Relaxed crystal structures

RbNa2NiO2 (I4/mmm), relaxed in r2SCAN:
{"group": "I4/mmm", "cell": {"a": 4.62, "c": 9.461}, "sites": [["Rb", "2a", 0, 0, 0], ["Na", "4d", 0, 0.5, 0.25], ["Ni", "2b", 0, 0, 0.5], ["O", "4e", 0, 0, 0.3139]]}

Na3Fe4O8 (P1), relaxed in r2SCAN:
{"group": "P1", "cell": {"a": 5.665, "b": 6.969, "c": 5.44, "alpha": 88.36, "beta": 90.74, "gamma": 89.22}, "sites": [["Fe", "1a", 0.0688, 0.127, 0], ["Fe", "1a", 0.9489, 0.8611, 0.5112], ["Fe", "1a", 0.5641, 0.3851, -0.0079], ["Fe", "1a", 0.4404, 0.6266, 0.5036], ["Na", "1a", 0.5828, 0.9035, 0.9945], ["Na", "1a", 0.9195, 0.3527, 0.4918], ["Na", "1a", 0.0806, 0.617, 1.001], ["O", "1a", 0.3757, 0.1825, 0.9328], ["O", "1a", 0.6376, 0.8059, 0.4201], ["O", "1a", 0.8777, 0.3412, 0.9178], ["O", "1a", 0.1279, 0.6393, 0.4338], ["O", "1a", 0.0187, 0.0709, 0.3247], ["O", "1a", 0.9644, 0.9099, 0.8404], ["O", "1a", 0.5441, 0.4383, 0.3245], ["O", "1a", 0.4555, 0.6155, 0.8334]]}

Na3Fe4O8 (C2), relaxed in r2SCAN:
{"group": "C2", "cell": {"a": 7.836, "b": 7.279, "c": 7.433, "beta": 90.97}, "sites": [["Fe", "2a", 0, 0.32, 0], ["Fe", "2b", 0, 0.6822, 0.5], ["Fe", "4c", 0.6871, 0.4946, 0.2528], ["Na", "2b", 0, 0.2798, 0.5], ["Na", "4c", 0.286, 0.4888, 0.2373], ["O", "4c", 0.0503, 0.2047, 0.2079], ["O", "4c", 0.9698, 0.8183, 0.7025], ["O", "4c", 0.8102, 0.5304, 0.4648], ["O", "4c", 0.1915, 0.4291, 0.9496]]}

Na5Fe4O8 (P1), relaxed in r2SCAN:
{"group": "P1", "cell": {"a": 5.888, "b": 6.921, "c": 5.527, "alpha": 89.79, "beta": 87.9, "gamma": 91.6}, "sites": [["Fe", "1a", 0.0688, 0.12, 0.01], ["Fe", "1a", 0.955, 0.9051, 0.4743], ["Fe", "1a", 0.5696, 0.3766, -0.0404], ["Fe", "1a", 0.4461, 0.6513, 0.456], ["Na", "1a", 0.4565, 0.112, 0.4356], ["Na", "1a", 0.5936, 0.8809, 0.9439], ["Na", "1a", 0.8845, 0.4334, 0.3417], ["Na", "1a", 0.0975, 0.6615, 0.9658], ["Na", "1a", 0.1787, 0.3548, 0.6419], ["O", "1a", 0.3933, 0.1588, 0.8801], ["O", "1a", 0.6583, 0.8454, 0.3696], ["O", "1a", 0.8859, 0.3624, 0.9258], ["O", "1a", 0.1407, 0.6928, 0.389], ["O", "1a", 0.0701, 0.1428, 0.353], ["O", "1a", 0.954, 0.9274, 0.8061], ["O", "1a", 0.5129, 0.4233, 0.2948], ["O", "1a", 0.4483, 0.5867, 0.7868]]}

Na2MnOsO6 (P21/c), relaxed in r2SCAN:
{"group": "P2_1/n", "cell": {"a": 5.222, "b": 5.266, "c": 7.437, "beta": 89.99}, "sites": [["Na", "4e", 0.9945, 0.0322, 0.2495], ["Mn", "2c", 0, 0.5, 0], ["Os", "2b", 0.5, 0, 0], ["O", "4e", 0.0662, 0.4886, 0.2495], ["O", "4e", 0.7092, 0.2909, 0.0339], ["O", "4e", 0.7086, 0.2896, 0.4667]]}

Na3Fe2O5 (P1), relaxed in r2SCAN:
{"group": "P1", "cell": {"a": 5.316, "b": 5.226, "c": 6.299, "alpha": 88.51, "beta": 68.84, "gamma": 125.05}, "sites": [["Fe", "1a", 0, 0, 0], ["Fe", "1a", 0.2199, 0.6172, 0.1862], ["Na", "1a", 0.4263, 0.2338, 0.3853], ["Na", "1a", 0.649, 0.8804, 0.5597], ["Na", "1a", 0.8165, 0.4285, 0.8062], ["O", "1a", 0.0599, 0.8686, 0.233], ["O", "1a", 0.6423, 0.7507, 0.9323], ["O", "1a", 0.8904, 0.2539, 0.1195], ["O", "1a", 0.3186, 0.039, 0.7597], ["O", "1a", 0.1936, 0.4866, 0.4639]]}

Na2LiFe2O5 (P1), relaxed in r2SCAN:
{"group": "P1", "cell": {"a": 5.182, "b": 5.114, "c": 6.077, "alpha": 88.86, "beta": 67.41, "gamma": 122.55}, "sites": [["Fe", "1a", 0, 0, 0], ["Fe", "1a", 0.2095, 0.6006, 0.2028], ["Li", "1a", 0.3582, 0.1869, 0.4159], ["Na", "1a", 0.636, 0.857, 0.5598], ["Na", "1a", 0.7813, 0.3882, 0.8242], ["O", "1a", 0.1105, 0.9095, 0.2271], ["O", "1a", 0.6458, 0.7536, 0.9332], ["O", "1a", 0.8717, 0.2491, 0.1409], ["O", "1a", 0.3257, 0.053, 0.7332], ["O", "1a", 0.2056, 0.4555, 0.4748]]}
